Relaxed crystal structures

Na2SbBr5 (C2), relaxed in r2SCAN+rVV10:
{"group": "C2", "cell": {"a": 13.133, "b": 5.86, "c": 9.065, "beta": 134.34}, "sites": [["Na", "4c", 0.1906, 0, 0.7847], ["Sb", "2a", 0, 0.0007, 0], ["Br", "2a", 0, 0.4521, 0], ["Br", "4c", 0.0919, 0.9967, 0.3818], ["Br", "4c", 0.2162, 0.5006, 0.8101]]}

Cs3Ba2SbBr4 (R-3m), relaxed in r2SCAN+rVV10:
{"group": "R-3m", "cell": {"a": 5.022, "c": 61.437}, "sites": [["Sb", "3a", 0, 0, 0], ["Ba", "6c", 0, 0, 0.304], ["Br", "6c", 0, 0, 0.3961], ["Cs", "6c", 0, 0, 0.0973], ["Br", "6c", 0, 0, 0.2014], ["Cs", "3b", 0, 0, 0.5]]}

Cs3Ra2SbBr4 (R-3m), relaxed in r2SCAN+rVV10:
{"group": "R-3m", "cell": {"a": 5.136, "c": 60.991}, "sites": [["Sb", "3a", 0, 0, 0], ["Ra", "6c", 0, 0, 0.3027], ["Br", "6c", 0, 0, 0.3987], ["Cs", "6c", 0, 0, 0.099], ["Br", "6c", 0, 0, 0.2005], ["Cs", "3b", 0, 0, 0.5]]}

Fr3Ra2SbBr4 (R-3m), relaxed in r2SCAN+rVV10:
{"group": "R-3m", "cell": {"a": 5.162, "c": 62.487}, "sites": [["Sb", "3a", 0, 0, 0], ["Ra", "6c", 0, 0, 0.3036], ["Br", "6c", 0, 0, 0.3967], ["Fr", "6c", 0, 0, 0.0977], ["Br", "6c", 0, 0, 0.2012], ["Fr", "3b", 0, 0, 0.5]]}

Cs3SbBr6 (Fm-3m), relaxed in r2SCAN+rVV10:
{"group": "Fm-3m", "cell": {"a": 12.177}, "sites": [["Cs", "8c", 0.25, 0.25, 0.25], ["Cs", "4b", 0.5, 0.5, 0.5], ["Sb", "4a", 0, 0, 0], ["Br", "24e", 0.2284, 0, 0]]}

Fr3Ra2SbBr4 (P-3m1), relaxed in r2SCAN+rVV10:
{"group": "P-3m1", "cell": {"a": 5.021, "c": 21.996}, "sites": [["Sb", "1a", 0, 0, 0], ["Ra", "2d", "1/3", "2/3", 0.0888], ["Br", "2c", 0, 0, 0.1944], ["Fr", "2d", "1/3", "2/3", 0.7036], ["Br", "2d", "1/3", "2/3", 0.3982], ["Fr", "1b", 0, 0, 0.5]]}

Cs4RaSbBr3 (R3m), relaxed in r2SCAN+rVV10:
{"group": "R3m", "cell": {"a": 5.992, "c": 38.371}, "sites": [["Sb", "3a", 0, 0, 0], ["Ra", "3a", 0, 0, 0.701], ["Br", "3a", 0, 0, 0.4068], ["Cs", "3a", 0, 0, 0.1009], ["Br", "3a", 0, 0, 0.801], ["Cs", "3a", 0, 0, 0.4972], ["Br", "3a", 0, 0, 0.2032], ["Cs", "3a", 0, 0, 0.901], ["Cs", "3a", 0, 0, 0.2997]]}

Cs2RaSbBr (P3m1), no spin, relaxed in r2SCAN+rVV10:
{"group": "P3m1", "cell": {"a": 5.826, "c": 8.49}, "sites": [["Sb", "1a", 0, 0, 0], ["Ra", "1b", "1/3", "2/3", 0.1461], ["Br", "1c", "2/3", "1/3", 0.3855], ["Cs", "1a", 0, 0, 0.513], ["Cs", "1c", "2/3", "1/3", 0.811]]}

Fr3Ra2SbBr4 (R-3m), relaxed in r2SCAN+rVV10:
{"group": "R-3m", "cell": {"a": 5.959, "c": 38.886}, "sites": [["Sb", "3a", 0, 0, 0], ["Ra", "6c", 0, 0, 0.2981], ["Br", "6c", 0, 0, 0.4032], ["Fr", "6c", 0, 0, 0.102], ["Br", "6c", 0, 0, 0.203], ["Fr", "3b", 0, 0, 0.5]]}

Fr3Ra2SbBr4 (P4/mmm), relaxed in r2SCAN+rVV10:
{"group": "P4/mmm", "cell": {"a": 4.306, "c": 21.697}, "sites": [["Sb", "1a", 0, 0, 0], ["Ra", "2h", 0.5, 0.5, 0.0892], ["Br", "2g", 0, 0, 0.1972], ["Fr", "2h", 0.5, 0.5, 0.2987], ["Br", "2g", 0, 0, 0.3994], ["Fr", "1d", 0.5, 0.5, 0.5]]}
